Relaxed structures: I4mm Pb2ZrTiO6(110) [perovskite (100)] on Pm-3m UO3(100)

1 cell of Pb2ZrTiO6(110) on 2 of UO3(100), with [1-1-1] along [011]; the film is strained by +2.8% and −0.3% in the plane and −0.7% along its normal. The learned potential PET-MAD placed the film on the substrate, for up to three pairs of terminations. DFT then relaxed up to 6 Å on each side of the interface, with the rest of the substrate held and the rest of the film rigid, and the same atoms of each slab alone.

The interface (60 O, 10 Pb, 5 Ti, 10 U and 5 Zr atoms), relaxed in r2SCAN+rVV10:
90
Lattice="4.1305 4.1305 0 -4.1305 4.1305 0 0 0 53.76" pbc="T T F"
O -4.093 4.109 7.34
U 4.094 4.108 9.122
O 1.879 4.49 9.067
O -0.429 6.019 9.115
O 0.348 2.189 9.154
O -1.961 3.721 9.21
U -0.039 4.107 9.199
O 4.051 4.109 11.026
O 0.026 4.147 11.382
U 0 0 13.323
O 0 2.065 13.323
O -2.065 4.13 13.323
U 0 4.131 13.323
O 2.065 4.13 13.323
O 0 6.196 13.323
O 0 0 15.389
O 0 4.131 15.389
U 0 0 17.454
O 0 2.065 17.454
O -2.065 4.13 17.454
U 0 4.131 17.454
O 2.065 4.13 17.454
O 0 6.196 17.454
O 0 0 19.519
O 0 4.131 19.519
U 0 0 21.585
O 0 2.065 21.585
O -2.065 4.13 21.585
U 0 4.131 21.585
O 2.065 4.13 21.585
O 0 6.196 21.585
O 0.39 4.182 23.622
O 3.76 4.129 23.665
O -1.986 3.448 24.26
U -0.641 3.897 25.397
O -0.704 6.176 25.584
U 3.67 3.94 25.721
O -0.382 1.721 25.775
O 1.197 4.072 26.261
O -2.493 4.005 26.583
O 3.462 3.97 27.827
Zr 1.457 4.203 28.424
O -0.649 4.084 28.517
Ti -2.474 4.222 28.485
O 1.399 1.903 28.588
O 1.423 6.172 28.654
Pb -0.236 2.134 30.427
O -3.03 4.064 30.361
Pb -0.251 6.252 30.403
O 1.465 3.972 30.462
O 1.327 2.038 32.408
O -0.587 3.988 32.365
Zr -2.569 4.156 32.407
Ti 1.599 4.168 32.403
O 1.36 6.056 32.351
O 3.423 4.023 32.508
Pb -0.365 2.301 34.31
O 1.355 3.965 34.324
O -2.767 3.958 34.457
Pb -0.364 6.431 34.469
O 1.378 1.917 36.383
O 3.536 3.941 36.383
O -0.696 4.001 36.392
Ti -2.548 4.197 36.387
Zr 1.537 4.177 36.387
O 1.324 6.168 36.389
O -2.776 3.965 38.315
Pb -0.365 6.431 38.301
O 1.364 3.958 38.448
Pb -0.364 2.3 38.46
O 1.324 2.038 40.38
O -0.595 3.941 40.374
O 3.435 4.001 40.383
Zr -2.594 4.177 40.378
Ti 1.583 4.197 40.378
O 1.378 6.048 40.374
Pb -0.335 2.247 42.267
O 1.363 3.964 42.305
O -2.816 3.963 42.434
Pb -0.414 6.451 42.37
O 1.05 1.921 44.269
O 3.479 3.691 44.309
Ti -2.546 4.178 44.406
Zr 1.489 4.223 44.395
O -0.704 4.283 44.445
O 1.567 6.223 44.498
O -2.995 4.242 46.24
Pb -0.098 2.106 46.293
Pb -0.403 6.633 46.257
O 1.579 3.635 46.351

The strained slab of I4mm Pb2ZrTiO6(110) [perovskite (100)] alone (30 O, 10 Pb, 5 Ti and 5 Zr atoms), relaxed in r2SCAN+rVV10:
50
Lattice="4.1305 4.1305 0 -4.1305 4.1305 0 0 0 32" pbc="T T F"
O 3.486 4.085 7.02
O 1.31 6.259 7.024
O 1.375 1.997 7.071
O -0.78 4.15 7.086
Zr 1.476 4.253 7.102
Ti -2.657 4.262 7.194
Pb -0.526 6.382 8.627
O -2.822 4.091 8.97
O 1.326 4.096 9.046
Pb -0.452 2.356 9.082
O 1.24 2.115 11.002
O -0.67 4.033 11
Zr -2.679 4.251 11.049
Ti 1.51 4.296 11.046
O 1.349 6.128 11.048
O 3.351 4.108 11.069
Pb -0.446 2.383 12.933
O 1.274 4.047 12.947
O -2.848 4.04 13.08
Pb -0.445 6.513 13.092
O 1.297 1.999 15.006
O 3.455 4.023 15.006
O -0.777 4.083 15.015
Ti -2.629 4.279 15.01
Zr 1.456 4.259 15.01
O 1.243 6.25 15.012
O -2.857 4.047 16.938
Pb -0.446 6.513 16.924
Pb -0.445 2.382 17.083
O 1.283 4.04 17.071
O 1.243 2.12 19.003
O -0.676 4.023 18.997
O 3.354 4.083 19.006
Zr -2.675 4.259 19.001
Ti 1.502 4.279 19.001
O 1.297 6.13 18.997
Pb -0.416 2.329 20.89
O 1.282 4.046 20.928
Pb -0.494 6.533 20.993
O -2.897 4.045 21.057
O 0.969 2.004 22.892
O 3.398 3.773 22.932
Ti -2.627 4.26 23.029
Zr 1.408 4.305 23.017
O -0.785 4.365 23.068
O 1.487 6.305 23.122
Pb -0.179 2.188 24.916
O -3.075 4.324 24.863
Pb -0.484 6.715 24.88
O 1.498 3.717 24.974

The strained slab of I4mm Pb2ZrTiO6(110) [perovskite (100)] alone (30 O, 10 Pb, 5 Ti and 5 Zr atoms), relaxed in r2SCAN+rVV10:
50
Lattice="4.1305 4.1305 0 -4.1305 4.1305 0 0 0 32" pbc="T T F"
O -0.26 7.665 7.032
Pb -1.39 1.532 7.126
O 0.35 3.071 7.142
Pb -1.781 5.979 7.101
O -1.786 3.53 8.881
O 0.4 5.38 8.928
Ti 0.276 3.533 8.971
Zr 0.342 7.567 8.982
O -0.18 1.301 9.072
O 2.166 3.017 9.112
O 0.09 3.256 10.943
Pb 2.583 5.634 11.014
Pb -1.682 5.779 11.108
O 0.053 7.469 11.069
O 0.099 1.254 12.997
O -1.975 3.338 13.005
O 2.257 3.277 12.997
Zr 0.257 3.514 13.001
O 0.044 5.505 13.003
Ti 0.303 7.664 13
Pb -1.644 5.768 14.915
O 0.075 7.432 14.929
O 0.084 3.295 15.062
Pb 2.487 5.767 15.073
O 0.045 1.374 16.994
O -1.874 3.277 16.988
O 2.156 3.338 16.996
Ti 0.303 3.534 16.991
O 0.099 5.384 16.988
Zr 0.257 7.644 16.991
O 0.075 3.301 18.92
Pb 2.486 5.768 18.906
Pb -1.644 5.767 19.064
O 0.084 7.425 19.053
O 0.159 1.252 20.937
O -1.98 3.363 20.937
O 2.259 3.281 20.981
Zr 0.25 3.501 20.956
O 0.024 5.496 20.997
Ti 0.315 7.688 20.952
Pb -1.641 5.739 22.896
O 0.123 3.349 23.029
O 0.113 7.487 22.952
Pb 2.4 5.646 23.398
Ti 0.287 3.525 24.805
O 2.158 3.418 24.941
O 0.185 5.391 24.935
Zr 0.274 7.648 24.896
O 0.116 1.393 24.977
O -1.842 3.355 24.968
